Relaxed structures from a DFT study of the reaction O-H* + O-SiH2(NEt2)* → (O)2SiH2* + HNEt2 (later ligand exchange; following O-H* + SiH2(NEt2)2 → O-SiH2(NEt2)* + HNEt2; the grafted Si is bonded to one O of the surface) on amorphous InGaZnO4 with 6.9 OH per nm²

They can include metastable forms and reference structures, such as a clean host or a free molecule. Learned potentials proposed many of the starting structures, and made any amorphous part.

A slab (C4Ga12H25In12NO55SiZn12), relaxed in r2SCAN+rVV10 with the first 49 atoms held:
122
Lattice="10.829 0 0 0.3179 10.7511 0 0 0 27.5" pbc="T T F"
H 6.159 1.301 6.038
H 9.985 6.903 6
O 6.706 1.677 6.732
H 1.831 8.44 6.737
O 10.09 6.826 6.95
O 8.868 9.608 7.05
H 6.772 5.285 7.134
O 2.513 8.651 7.381
H 3.297 10.146 7.561
Zn 3.717 7.121 7.902
Zn 6.086 3.032 8.03
O 6.423 4.947 7.963
O 2.601 5.678 8.016
In 7.698 0.346 8.124
Zn 0.766 6.134 8.088
Ga 9.493 8.29 8.071
O 3.888 10.652 8.162
O 5.386 7.717 8.442
O 4.489 2.702 9.114
O 0.259 7.92 9.051
O 1.716 3.176 9.243
Zn 1.709 9.127 9.236
Ga 4.83 9.322 9.173
O 7.258 2.042 9.269
In 2.622 1.39 9.402
H 9.552 5.044 9.396
O 10.501 5.272 9.447
O 6.345 10.305 9.376
O 8.415 7.617 9.45
In 3.377 4.463 9.578
In 6.727 6.307 9.645
O 9.246 10.389 9.787
O 0.994 0.127 9.881
O 3.435 8.629 10.243
In 5.629 1.426 10.6
O 8.09 4.944 10.619
O 4.987 5.459 10.582
Ga 10.218 0.599 10.681
O 9.913 2.411 10.734
Zn 8.079 2.971 10.749
In 10.23 7.105 10.838
In 7.68 9.351 10.783
In 0.573 3.853 10.89
O 3.678 0.929 11.12
O 2.184 5.177 11.183
Zn 4.381 7.154 11.381
O 6.287 7.765 11.385
O 6.467 2.804 11.964
Zn 2.419 8.977 11.968
O 0.558 8.505 11.888
O 6.586 0.075 11.971
O 1.534 2.355 12.124
O 10.405 5.544 12.213
Zn 5.678 4.574 12.281
Ga 8.684 4.984 12.436
O 9.974 0.341 12.529
O 8.756 8.322 12.479
Ga 2.891 1.189 12.862
O 3.296 7.321 12.901
Ga 7.093 7.544 13.07
Ga 10.283 9.339 13.1
O 8.915 3.295 13.167
O 7.187 5.719 13.216
In 2.309 5.437 13.28
O 3.036 10.11 13.327
In 10.763 2.177 13.469
In 6.534 1.262 13.596
O 4.261 4.611 13.63
O 4.451 1.66 13.856
O 5.988 8.45 14.199
Zn 4.075 8.611 14.166
O 1.636 1.339 14.473
O 1.007 4.069 14.53
Ga 4.731 3.255 14.743
O 1.318 6.607 14.839
O 10.781 9.604 14.861
O 6.602 2.958 15.005
Ga 8.4 3.369 14.968
O 7.397 0.031 15.068
Zn 1.885 10.306 15.219
H 1.853 7.28 15.311
O 9.697 2.109 15.426
O 9.14 4.976 15.427
Ga 6.903 9.224 15.608
Zn 9.198 0.307 15.73
Ga 0.213 5.356 15.736
O 8.259 7.987 15.751
O 2.907 8.707 15.757
In 1.632 2.603 16.095
O 3.69 3.194 16.268
Zn 10.223 8.44 16.317
Ga 8.472 6.333 16.499
H 3.47 8.832 16.535
H 4.745 6.231 16.721
O 1.473 0.728 17.047
O 10.268 6.657 16.966
O 5.688 9.336 16.952
H 4.15 3.578 17.087
O 0.907 4.266 17.182
H 6.115 1.941 17.307
H 5.664 10.211 17.349
O 9.985 10.104 17.386
H 0.673 0.512 17.546
O 7.15 5.645 17.495
Si 5.594 5.819 17.874
H 0.385 4.267 17.987
H 9.329 10.05 18.086
C 5.874 1.905 18.372
N 4.963 4.248 18.412
H 4.88 1.468 18.485
H 2.734 2.6 18.739
H 3.096 5.126 18.725
H 6.952 3.7 18.808
H 6.597 1.249 18.867
C 5.949 3.303 18.982
H 5.407 6.779 18.996
C 3.771 4.452 19.266
C 3.022 3.177 19.62
H 5.815 3.252 20.069
H 2.115 3.431 20.173
H 4.057 4.965 20.196
H 3.618 2.523 20.257

A slab (C4Ga12H25In12NO55SiZn12), relaxed in r2SCAN+rVV10 with the first 49 atoms held:
122
Lattice="10.829 0 0 0.3179 10.7511 0 0 0 27.5" pbc="T T F"
H 6.159 1.301 6.038
H 9.985 6.903 6
O 6.706 1.677 6.732
H 1.831 8.44 6.737
O 10.09 6.826 6.95
O 8.868 9.608 7.05
H 6.772 5.285 7.134
O 2.513 8.651 7.381
H 3.297 10.146 7.561
Zn 3.717 7.121 7.902
Zn 6.086 3.032 8.03
O 6.423 4.947 7.963
O 2.601 5.678 8.016
In 7.698 0.346 8.124
Zn 0.766 6.134 8.088
Ga 9.493 8.29 8.071
O 3.888 10.652 8.162
O 5.386 7.717 8.442
O 4.489 2.702 9.114
O 0.259 7.92 9.051
O 1.716 3.176 9.243
Zn 1.709 9.127 9.236
Ga 4.83 9.322 9.173
O 7.258 2.042 9.269
In 2.622 1.39 9.402
H 9.552 5.044 9.396
O 10.501 5.272 9.447
O 6.345 10.305 9.376
O 8.415 7.617 9.45
In 3.377 4.463 9.578
In 6.727 6.307 9.645
O 9.246 10.389 9.787
O 0.994 0.127 9.881
O 3.435 8.629 10.243
In 5.629 1.426 10.6
O 8.09 4.944 10.619
O 4.987 5.459 10.582
Ga 10.218 0.599 10.681
O 9.913 2.411 10.734
Zn 8.079 2.971 10.749
In 10.23 7.105 10.838
In 7.68 9.351 10.783
In 0.573 3.853 10.89
O 3.678 0.929 11.12
O 2.184 5.177 11.183
Zn 4.381 7.154 11.381
O 6.287 7.765 11.385
O 6.467 2.804 11.964
Zn 2.419 8.977 11.968
O 0.567 8.501 11.881
O 6.582 0.076 11.97
O 1.542 2.36 12.114
O 10.4 5.538 12.213
Zn 5.673 4.576 12.29
Ga 8.679 4.98 12.433
O 8.769 8.32 12.438
O 9.97 0.34 12.524
Ga 2.894 1.193 12.865
O 3.299 7.318 12.904
Ga 7.121 7.542 13.082
Ga 10.283 9.331 13.085
O 8.905 3.299 13.187
O 7.184 5.715 13.215
In 2.305 5.43 13.278
O 3.043 10.11 13.326
In 10.757 2.183 13.437
In 6.528 1.261 13.594
O 4.263 4.611 13.661
O 4.445 1.656 13.886
Zn 4.092 8.618 14.149
O 5.995 8.485 14.18
O 1.637 1.342 14.455
O 0.959 4.071 14.525
Ga 4.73 3.246 14.768
O 1.332 6.587 14.833
O 10.814 9.604 14.829
O 7.434 0.035 15.039
O 6.599 2.941 15.017
Ga 8.401 3.354 14.989
Zn 1.878 10.301 15.186
H 1.846 7.293 15.279
O 9.747 2.119 15.425
O 8.368 7.901 15.426
Ga 7.042 9.17 15.533
O 9.118 4.924 15.551
Zn 9.245 0.318 15.704
Ga 0.202 5.366 15.746
O 2.91 8.7 15.736
In 1.493 2.571 16.089
O 3.608 3.207 16.272
Zn 10.23 8.451 16.283
Ga 8.466 6.379 16.487
H 3.356 8.763 16.587
H 3.678 3.981 16.843
O 10.283 6.685 16.945
O 1.377 0.685 17.011
O 6.103 9.132 17.093
O 0.961 4.294 17.185
H 5.03 0.82 17.258
H 7.231 1.816 17.278
O 9.868 10.072 17.346
H 0.597 0.45 17.533
O 7.064 6.065 17.549
H 6.569 6.887 17.663
H 9.044 10.138 17.866
H 0.485 4.345 18.019
Si 5.926 10.445 18.039
C 7.489 1.665 18.332
H 8.582 1.755 18.412
N 7.118 0.285 18.679
H 7.085 3.742 18.8
H 5.729 2.652 19.098
C 6.816 2.747 19.165
H 5.022 10.059 19.155
H 8.548 8.632 19.424
H 6.89 8.678 20.032
C 7.88 10.613 20.013
H 8.579 0.248 20.161
H 7.099 2.682 20.218
C 7.889 9.1 20.159
H 6.942 0.302 20.806
H 8.239 8.82 21.154

A slab (C4Ga12H25In12NO55SiZn12), relaxed in r2SCAN+rVV10 with the first 49 atoms held:
122
Lattice="10.829 0 0 0.3179 10.7511 0 0 0 27.5" pbc="T T F"
H 6.159 1.301 6.038
H 9.985 6.903 6
O 6.706 1.677 6.732
H 1.831 8.44 6.737
O 10.09 6.826 6.95
O 8.868 9.608 7.05
H 6.772 5.285 7.134
O 2.513 8.651 7.381
H 3.297 10.146 7.561
Zn 3.717 7.121 7.902
Zn 6.086 3.032 8.03
O 6.423 4.947 7.963
O 2.601 5.678 8.016
In 7.698 0.346 8.124
Zn 0.766 6.134 8.088
Ga 9.493 8.29 8.071
O 3.888 10.652 8.162
O 5.386 7.717 8.442
O 4.489 2.702 9.114
O 0.259 7.92 9.051
O 1.716 3.176 9.243
Zn 1.709 9.127 9.236
Ga 4.83 9.322 9.173
O 7.258 2.042 9.269
In 2.622 1.39 9.402
H 9.552 5.044 9.396
O 10.501 5.272 9.447
O 6.345 10.305 9.376
O 8.415 7.617 9.45
In 3.377 4.463 9.578
In 6.727 6.307 9.645
O 9.246 10.389 9.787
O 0.994 0.127 9.881
O 3.435 8.629 10.243
In 5.629 1.426 10.6
O 8.09 4.944 10.619
O 4.987 5.459 10.582
Ga 10.218 0.599 10.681
O 9.913 2.411 10.734
Zn 8.079 2.971 10.749
In 10.23 7.105 10.838
In 7.68 9.351 10.783
In 0.573 3.853 10.89
O 3.678 0.929 11.12
O 2.184 5.177 11.183
Zn 4.381 7.154 11.381
O 6.287 7.765 11.385
O 6.467 2.804 11.964
Zn 2.419 8.977 11.968
O 0.557 8.509 11.886
O 6.57 0.066 11.973
O 1.54 2.362 12.119
O 10.404 5.547 12.213
Zn 5.671 4.566 12.288
Ga 8.683 4.986 12.431
O 9.964 0.341 12.525
O 8.754 8.315 12.482
Ga 2.899 1.196 12.869
O 3.299 7.32 12.901
Ga 7.092 7.531 13.065
Ga 10.276 9.338 13.097
O 8.924 3.314 13.19
O 7.185 5.71 13.213
In 2.315 5.426 13.281
O 3.062 10.11 13.313
In 10.757 2.178 13.45
In 6.526 1.247 13.603
O 4.26 4.599 13.644
O 4.443 1.669 13.898
Zn 4.103 8.615 14.15
O 6.012 8.406 14.234
O 1.623 1.322 14.451
O 0.968 4.061 14.524
Ga 4.742 3.266 14.787
O 1.364 6.57 14.862
O 10.784 9.59 14.852
O 6.62 2.914 14.99
Ga 8.413 3.372 14.988
O 7.75 10.74 15.034
Zn 1.887 10.285 15.193
H 1.879 7.264 15.324
O 9.722 2.109 15.431
O 9.103 4.975 15.546
Ga 6.912 9.215 15.64
Zn 9.208 0.306 15.724
Ga 0.211 5.345 15.744
O 2.942 8.717 15.745
O 8.255 7.997 15.92
In 1.55 2.556 16.091
H 5.749 5.15 16.084
O 3.618 3.21 16.289
Zn 10.247 8.459 16.34
H 3.527 8.927 16.489
Ga 8.538 6.353 16.68
H 3.735 3.948 16.93
O 5.607 9.495 16.878
O 1.452 0.676 17.02
O 10.359 6.676 16.98
H 5.552 10.422 17.127
O 0.886 4.225 17.187
H 4.315 6.942 17.161
O 10.031 10.133 17.39
H 0.654 0.437 17.515
Si 6.055 4.891 17.529
H 6.305 3.45 17.787
O 7.352 5.785 17.907
H 0.371 4.232 17.998
H 2.023 6.265 17.975
H 9.381 10.082 18.097
C 4.145 6.654 18.204
N 4.568 5.243 18.327
H 2.433 7.939 18.36
C 2.691 6.897 18.561
H 4.793 7.308 18.801
H 4.603 3.559 19.535
C 4.267 4.597 19.609
H 2.493 6.713 19.619
H 3.18 4.557 19.737
H 5.997 5.296 20.708
C 4.911 5.262 20.819
H 4.556 6.285 20.952
H 4.675 4.706 21.728

A slab (C4Ga12H25In12NO55SiZn12), relaxed in r2SCAN+rVV10 with the first 49 atoms held:
122
Lattice="10.829 0 0 0.3179 10.7511 0 0 0 27.5" pbc="T T F"
H 6.159 1.301 6.038
H 9.985 6.903 6
O 6.706 1.677 6.732
H 1.832 8.44 6.737
O 10.09 6.826 6.95
O 8.868 9.608 7.05
H 6.772 5.285 7.134
O 2.513 8.651 7.381
H 3.297 10.146 7.561
Zn 3.717 7.121 7.902
Zn 6.086 3.032 8.03
O 6.423 4.947 7.963
O 2.601 5.678 8.016
In 7.698 0.346 8.124
Zn 0.766 6.134 8.088
Ga 9.493 8.29 8.071
O 3.888 10.652 8.162
O 5.386 7.717 8.442
O 4.489 2.702 9.114
O 0.259 7.92 9.051
O 1.716 3.176 9.243
Zn 1.709 9.127 9.236
Ga 4.83 9.322 9.173
O 7.258 2.042 9.269
In 2.622 1.39 9.402
H 9.552 5.044 9.396
O 10.501 5.272 9.447
O 8.415 7.617 9.45
O 6.345 10.305 9.376
In 3.377 4.463 9.578
In 6.727 6.307 9.645
O 9.246 10.39 9.787
O 0.994 0.127 9.881
O 3.435 8.628 10.243
In 5.629 1.426 10.6
O 8.09 4.944 10.619
O 4.987 5.459 10.582
Ga 10.218 0.599 10.681
O 9.913 2.411 10.734
Zn 8.079 2.971 10.749
In 10.23 7.105 10.838
In 7.68 9.351 10.783
In 0.573 3.853 10.89
O 3.678 0.929 11.12
O 2.184 5.177 11.183
Zn 4.381 7.154 11.381
O 6.286 7.765 11.385
O 6.467 2.804 11.964
Zn 2.419 8.978 11.968
O 0.558 8.51 11.884
O 6.575 0.068 11.97
O 1.541 2.363 12.12
O 10.402 5.546 12.212
Zn 5.666 4.565 12.294
Ga 8.681 4.984 12.43
O 9.964 0.343 12.525
O 8.758 8.315 12.478
Ga 2.899 1.195 12.868
O 3.3 7.317 12.903
Ga 7.096 7.531 13.065
Ga 10.279 9.34 13.096
O 8.925 3.317 13.198
O 7.185 5.71 13.215
In 2.31 5.426 13.283
O 3.061 10.108 13.317
In 10.758 2.179 13.451
In 6.535 1.252 13.598
O 4.254 4.592 13.651
O 4.45 1.661 13.883
O 6.013 8.415 14.224
Zn 4.103 8.613 14.153
O 1.626 1.326 14.452
O 0.966 4.067 14.53
Ga 4.738 3.251 14.786
O 10.797 9.599 14.848
O 1.347 6.581 14.855
O 7.443 -0.001 15.027
O 6.62 2.916 14.989
Ga 8.413 3.373 14.997
Zn 1.899 10.289 15.196
H 1.869 7.267 15.318
O 9.73 2.115 15.436
O 9.097 4.972 15.574
Ga 6.927 9.22 15.622
Zn 9.217 0.31 15.722
Ga 0.209 5.351 15.754
O 2.943 8.711 15.752
O 8.283 8.004 15.854
In 1.542 2.559 16.093
H 5.701 5.149 16.072
O 3.626 3.148 16.289
Zn 10.263 8.463 16.328
H 3.531 8.906 16.498
Ga 8.535 6.381 16.669
O 5.638 9.473 16.878
O 1.449 0.68 17.027
H 3.821 3.799 17.004
H 3.93 6.562 16.971
O 10.358 6.686 16.99
H 5.576 10.395 17.146
O 0.889 4.235 17.189
O 10.031 10.131 17.387
H 0.647 0.436 17.513
Si 6.054 4.926 17.511
H 6.454 3.519 17.773
O 7.28 5.921 17.876
H 0.384 4.24 18.006
H 2.637 5.936 17.97
C 3.685 6.252 17.993
H 9.381 10.079 18.092
N 4.535 5.089 18.307
H 3.206 8.253 18.626
C 3.856 7.432 18.938
H 4.885 7.793 18.932
H 2.716 3.201 19.182
C 4.369 4.52 19.65
H 5.093 3.707 19.751
H 2.218 4.765 19.849
C 2.971 3.977 19.907
H 3.574 7.173 19.96
H 4.623 5.26 20.419
H 2.92 3.54 20.905

A slab (C4Ga12H25In12NO55SiZn12), relaxed in r2SCAN+rVV10 with the first 49 atoms held:
122
Lattice="10.829 0 0 0.3179 10.7511 0 0 0 30" pbc="T T F"
H 6.159 1.301 6.038
H 9.985 6.903 6
O 6.706 1.677 6.732
H 1.832 8.44 6.737
O 10.09 6.826 6.95
O 8.868 9.608 7.05
H 6.772 5.285 7.134
O 2.513 8.651 7.381
H 3.297 10.146 7.561
Zn 3.717 7.121 7.902
Zn 6.086 3.032 8.03
O 6.423 4.947 7.963
O 2.601 5.678 8.016
In 7.698 0.346 8.124
Zn 0.766 6.134 8.088
Ga 9.493 8.29 8.071
O 3.888 10.652 8.162
O 5.386 7.717 8.442
O 4.489 2.702 9.114
O 0.259 7.92 9.051
O 1.716 3.176 9.243
Zn 1.709 9.127 9.236
Ga 4.83 9.322 9.173
O 7.258 2.042 9.269
In 2.622 1.39 9.402
H 9.552 5.044 9.396
O 10.501 5.272 9.447
O 8.415 7.617 9.45
O 6.345 10.305 9.376
In 3.377 4.463 9.578
In 6.727 6.307 9.645
O 9.246 10.39 9.787
O 0.994 0.127 9.881
O 3.435 8.628 10.243
In 5.629 1.426 10.6
O 8.09 4.944 10.619
O 4.987 5.459 10.582
Ga 10.218 0.599 10.681
O 9.913 2.411 10.734
Zn 8.079 2.971 10.749
In 10.23 7.105 10.838
In 7.68 9.351 10.783
In 0.573 3.853 10.89
O 3.678 0.929 11.12
O 2.184 5.177 11.183
Zn 4.381 7.154 11.381
O 6.286 7.765 11.385
O 6.467 2.804 11.964
Zn 2.419 8.978 11.968
O 0.558 8.51 11.884
O 6.575 0.068 11.97
O 1.54 2.363 12.12
O 10.402 5.546 12.212
Zn 5.667 4.565 12.293
Ga 8.681 4.984 12.43
O 9.963 0.343 12.525
O 8.758 8.315 12.478
Ga 2.899 1.195 12.868
O 3.3 7.317 12.903
Ga 7.096 7.532 13.066
Ga 10.279 9.339 13.096
O 8.925 3.317 13.198
O 7.185 5.71 13.215
In 2.31 5.426 13.283
O 3.06 10.108 13.317
In 10.758 2.178 13.451
In 6.535 1.251 13.598
O 4.254 4.592 13.651
O 4.45 1.662 13.883
O 6.013 8.415 14.224
Zn 4.103 8.614 14.152
O 1.626 1.326 14.452
O 0.968 4.067 14.531
Ga 4.739 3.252 14.786
O 10.798 9.599 14.848
O 1.347 6.582 14.855
O 6.62 2.916 14.989
Ga 8.414 3.373 14.997
O 7.76 10.75 15.028
Zn 1.899 10.289 15.196
H 1.871 7.268 15.318
O 9.73 2.114 15.436
O 9.098 4.971 15.575
Ga 6.928 9.218 15.622
Zn 9.216 0.31 15.723
Ga 0.21 5.351 15.755
O 2.944 8.711 15.752
O 8.284 8.002 15.851
In 1.543 2.559 16.092
H 5.702 5.15 16.074
O 3.627 3.149 16.289
Zn 10.264 8.462 16.327
H 3.532 8.906 16.498
Ga 8.536 6.381 16.669
O 5.641 9.469 16.882
O 1.45 0.68 17.026
H 3.821 3.801 17.003
H 3.938 6.571 16.975
O 10.359 6.686 16.99
O 0.89 4.234 17.19
H 5.579 10.39 17.151
O 10.031 10.13 17.387
H 0.649 0.437 17.514
Si 6.055 4.929 17.513
H 6.453 3.521 17.777
O 7.281 5.923 17.877
H 0.381 4.238 18.005
H 2.64 5.941 17.966
C 3.688 6.258 17.995
H 9.38 10.075 18.092
N 4.537 5.094 18.31
H 3.207 8.258 18.627
C 3.853 7.436 18.944
H 4.883 7.794 18.948
H 2.714 3.21 19.186
C 4.369 4.527 19.654
H 5.092 3.713 19.755
C 2.971 3.987 19.911
H 2.219 4.776 19.851
H 3.562 7.174 19.963
H 4.624 5.267 20.422
H 2.918 3.55 20.909

A slab (Ga12H14In12O55SiZn12), relaxed in r2SCAN+rVV10 with the first 49 atoms held:
106
Lattice="10.829 0 0 0.3179 10.7511 0 0 0 30" pbc="T T F"
H 6.159 1.301 6.038
H 9.985 6.903 6
O 6.706 1.677 6.732
H 1.832 8.44 6.737
O 10.09 6.826 6.95
O 8.868 9.608 7.05
H 6.772 5.285 7.134
O 2.513 8.651 7.381
H 3.297 10.146 7.561
Zn 3.717 7.121 7.902
Zn 6.086 3.032 8.03
O 6.423 4.947 7.963
O 2.601 5.678 8.016
In 7.698 0.346 8.124
Zn 0.766 6.134 8.088
Ga 9.493 8.29 8.071
O 3.888 10.652 8.162
O 5.386 7.717 8.442
O 4.489 2.702 9.114
O 0.259 7.92 9.051
O 1.716 3.176 9.243
Zn 1.709 9.127 9.236
Ga 4.83 9.322 9.173
O 7.258 2.042 9.269
In 2.622 1.39 9.402
H 9.552 5.044 9.396
O 10.501 5.272 9.447
O 8.415 7.617 9.45
O 6.345 10.305 9.376
In 3.377 4.463 9.578
In 6.727 6.307 9.645
O 9.246 10.39 9.787
O 0.994 0.127 9.881
O 3.435 8.628 10.243
In 5.629 1.426 10.6
O 8.09 4.944 10.619
O 4.987 5.459 10.582
Ga 10.218 0.599 10.681
O 9.913 2.411 10.734
Zn 8.079 2.971 10.749
In 10.23 7.105 10.838
In 7.68 9.351 10.783
In 0.573 3.853 10.89
O 3.678 0.929 11.12
O 2.184 5.177 11.183
Zn 4.381 7.154 11.381
O 6.286 7.765 11.385
O 6.467 2.804 11.964
Zn 2.419 8.978 11.968
O 0.572 8.5 11.881
O 6.579 0.075 11.97
O 1.538 2.359 12.116
O 10.399 5.535 12.214
Zn 5.676 4.58 12.29
Ga 8.676 4.977 12.433
O 8.778 8.324 12.402
O 9.963 0.344 12.519
Ga 2.889 1.193 12.859
O 3.293 7.317 12.902
Ga 7.144 7.552 13.109
Ga 10.275 9.336 13.068
O 8.905 3.292 13.185
O 7.182 5.716 13.214
In 2.298 5.432 13.273
O 3.038 10.111 13.328
In 10.751 2.174 13.438
In 6.515 1.253 13.595
O 4.255 4.611 13.655
O 4.435 1.653 13.881
Zn 4.086 8.613 14.147
O 5.983 8.501 14.192
O 1.634 1.346 14.456
O 0.952 4.062 14.525
Ga 4.718 3.244 14.76
O 1.309 6.586 14.824
O 10.81 9.632 14.809
O 7.428 0.031 15.044
O 6.584 2.933 15.01
Ga 8.385 3.324 14.983
O 8.391 7.857 15.203
Zn 1.88 10.305 15.175
H 1.844 7.285 15.263
O 9.732 2.1 15.432
O 9.102 4.893 15.543
Ga 7.085 9.157 15.526
Zn 9.222 0.31 15.74
Ga 0.191 5.347 15.737
O 2.868 8.679 15.716
In 1.492 2.571 16.092
Zn 10.286 8.404 16.174
O 3.604 3.203 16.27
Ga 8.453 6.402 16.361
H 3.27 8.674 16.591
H 3.677 3.974 16.843
O 10.244 6.681 16.903
O 1.368 0.682 16.999
O 0.949 4.295 17.184
O 6.433 8.946 17.199
O 9.835 9.965 17.319
O 7.018 6.299 17.421
H 4.647 7.144 17.524
H 0.639 0.452 17.587
Si 6.051 7.524 17.891
H 9.101 9.864 17.933
H 0.477 4.344 18.02
H 6.129 7.688 19.363

A slab (Ga12H14In12O55SiZn12), relaxed in r2SCAN+rVV10 with the first 49 atoms held:
106
Lattice="10.829 0 0 0.3179 10.7511 0 0 0 30" pbc="T T F"
H 6.159 1.301 6.038
H 9.985 6.903 6
O 6.706 1.677 6.732
H 1.832 8.44 6.737
O 10.09 6.826 6.95
O 8.868 9.608 7.05
H 6.772 5.285 7.134
O 2.513 8.651 7.381
H 3.297 10.146 7.561
Zn 3.717 7.121 7.902
Zn 6.086 3.032 8.03
O 6.423 4.947 7.963
O 2.601 5.678 8.016
In 7.698 0.346 8.124
Zn 0.766 6.134 8.088
Ga 9.493 8.29 8.071
O 3.888 10.652 8.162
O 5.386 7.717 8.442
O 4.489 2.702 9.114
O 0.259 7.92 9.051
O 1.716 3.176 9.243
Zn 1.709 9.127 9.236
Ga 4.83 9.322 9.173
O 7.258 2.042 9.269
In 2.622 1.39 9.402
H 9.552 5.044 9.396
O 10.501 5.272 9.447
O 8.415 7.617 9.45
O 6.345 10.305 9.376
In 3.377 4.463 9.578
In 6.727 6.307 9.645
O 9.246 10.39 9.787
O 0.994 0.127 9.881
O 3.435 8.628 10.243
In 5.629 1.426 10.6
O 8.09 4.944 10.619
O 4.987 5.459 10.582
Ga 10.218 0.599 10.681
O 9.913 2.411 10.734
Zn 8.079 2.971 10.749
In 10.23 7.105 10.838
In 7.68 9.351 10.783
In 0.573 3.853 10.89
O 3.678 0.929 11.12
O 2.184 5.177 11.183
Zn 4.381 7.154 11.381
O 6.286 7.765 11.385
O 6.467 2.804 11.964
Zn 2.419 8.978 11.968
O 0.571 8.5 11.88
O 6.58 0.075 11.971
O 1.538 2.359 12.116
O 10.399 5.536 12.214
Zn 5.677 4.58 12.29
Ga 8.676 4.978 12.433
O 8.777 8.324 12.404
O 9.963 0.344 12.519
Ga 2.89 1.192 12.86
O 3.294 7.317 12.902
Ga 7.143 7.553 13.108
Ga 10.275 9.336 13.069
O 8.905 3.293 13.185
O 7.182 5.717 13.214
In 2.3 5.431 13.274
O 3.039 10.11 13.328
In 10.751 2.174 13.439
In 6.515 1.252 13.596
O 4.256 4.611 13.655
O 4.435 1.653 13.882
Zn 4.085 8.611 14.148
O 5.983 8.499 14.192
O 1.635 1.346 14.456
O 0.952 4.06 14.526
Ga 4.719 3.244 14.76
O 1.312 6.583 14.824
O 10.809 9.633 14.81
O 7.423 0.031 15.048
O 6.585 2.932 15.01
Ga 8.385 3.325 14.983
O 8.392 7.86 15.213
Zn 1.88 10.305 15.176
H 1.845 7.285 15.261
O 9.731 2.099 15.431
O 9.102 4.894 15.545
Ga 7.081 9.156 15.53
Zn 9.219 0.31 15.74
Ga 0.192 5.346 15.739
O 2.865 8.677 15.714
In 1.493 2.57 16.092
Zn 10.285 8.405 16.177
O 3.605 3.202 16.269
Ga 8.455 6.402 16.367
H 3.268 8.671 16.589
H 3.678 3.973 16.844
O 10.247 6.682 16.904
O 1.369 0.682 17
O 0.95 4.294 17.185
O 6.415 8.938 17.197
O 9.845 9.971 17.321
O 7.024 6.296 17.43
H 4.642 7.118 17.479
H 0.634 0.451 17.581
Si 6.034 7.511 17.878
H 9.122 9.873 17.948
H 0.48 4.343 18.022
H 6.077 7.673 19.352

A slab (Ga12H14In12O55SiZn12), relaxed in r2SCAN+rVV10 with the first 49 atoms held:
106
Lattice="10.829 0 0 0.3179 10.7511 0 0 0 30" pbc="T T F"
H 6.159 1.301 6.038
H 9.985 6.903 6
O 6.706 1.677 6.732
H 1.832 8.44 6.737
O 10.09 6.826 6.95
O 8.868 9.608 7.05
H 6.772 5.285 7.134
O 2.513 8.651 7.381
H 3.297 10.146 7.561
Zn 3.717 7.121 7.902
Zn 6.086 3.032 8.03
O 6.423 4.947 7.963
O 2.601 5.678 8.016
In 7.698 0.346 8.124
Zn 0.766 6.134 8.088
Ga 9.493 8.29 8.071
O 3.888 10.652 8.162
O 5.386 7.717 8.442
O 4.489 2.702 9.114
O 0.259 7.92 9.051
O 1.716 3.176 9.243
Zn 1.709 9.127 9.236
Ga 4.83 9.322 9.173
O 7.258 2.042 9.269
In 2.622 1.39 9.402
H 9.552 5.044 9.396
O 10.501 5.272 9.447
O 8.415 7.617 9.45
O 6.345 10.305 9.376
In 3.377 4.463 9.578
In 6.727 6.307 9.645
O 9.246 10.39 9.787
O 0.994 0.127 9.881
O 3.435 8.628 10.243
In 5.629 1.426 10.6
O 8.09 4.944 10.619
O 4.987 5.459 10.582
Ga 10.218 0.599 10.681
O 9.913 2.411 10.734
Zn 8.079 2.971 10.749
In 10.23 7.105 10.838
In 7.68 9.351 10.783
In 0.573 3.853 10.89
O 3.678 0.929 11.12
O 2.184 5.177 11.183
Zn 4.381 7.154 11.381
O 6.286 7.765 11.385
O 6.467 2.804 11.964
Zn 2.419 8.978 11.968
O 0.566 8.474 11.915
O 6.611 0.107 11.986
O 1.572 2.322 12.067
O 10.387 5.518 12.197
Zn 5.606 4.55 12.331
O 10.011 0.328 12.526
Ga 8.671 4.95 12.473
O 8.758 8.304 12.479
Ga 2.902 1.149 12.846
O 3.314 7.342 12.901
Ga 7.091 7.522 13.058
Ga 10.28 9.327 13.107
O 8.9 3.215 13.198
In 2.218 5.519 13.24
O 7.137 5.69 13.198
O 3.057 10.095 13.324
In 10.842 2.165 13.425
In 6.552 1.376 13.595
O 4.096 4.542 13.56
O 4.479 1.704 13.856
O 6.029 8.466 14.188
Zn 4.114 8.618 14.174
O 1.692 1.351 14.469
O 1.014 4.099 14.457
Ga 3.954 3.214 14.763
O 1.364 6.674 14.85
O 10.749 9.61 14.868
O 7.437 0.135 15.015
Ga 8.721 3.448 15.039
O 9.273 5.188 15.103
Zn 1.88 10.287 15.201
H 1.922 7.331 15.327
O 6.954 3.143 15.444
O 9.933 2.129 15.477
Ga 6.906 9.321 15.578
Zn 9.234 0.355 15.712
Ga 0.274 5.403 15.685
O 2.93 8.694 15.74
O 8.202 8.05 15.887
H 5.181 4.818 16.007
In 1.389 2.482 16.233
O 3.339 3.106 16.392
Ga 8.533 6.328 16.414
Zn 10.195 8.49 16.377
H 3.474 8.866 16.522
Si 6.316 4.109 16.657
O 5.594 9.63 16.786
O 10.294 6.692 16.94
O 1.283 0.533 17.005
H 5.507 10.56 17.015
O 0.452 4.15 17.136
O 7.382 5.195 17.202
O 9.896 10.158 17.397
H 0.506 0.257 17.513
H 5.903 3.249 17.781
H 0.706 4.539 17.977
H 9.214 10.118 18.072
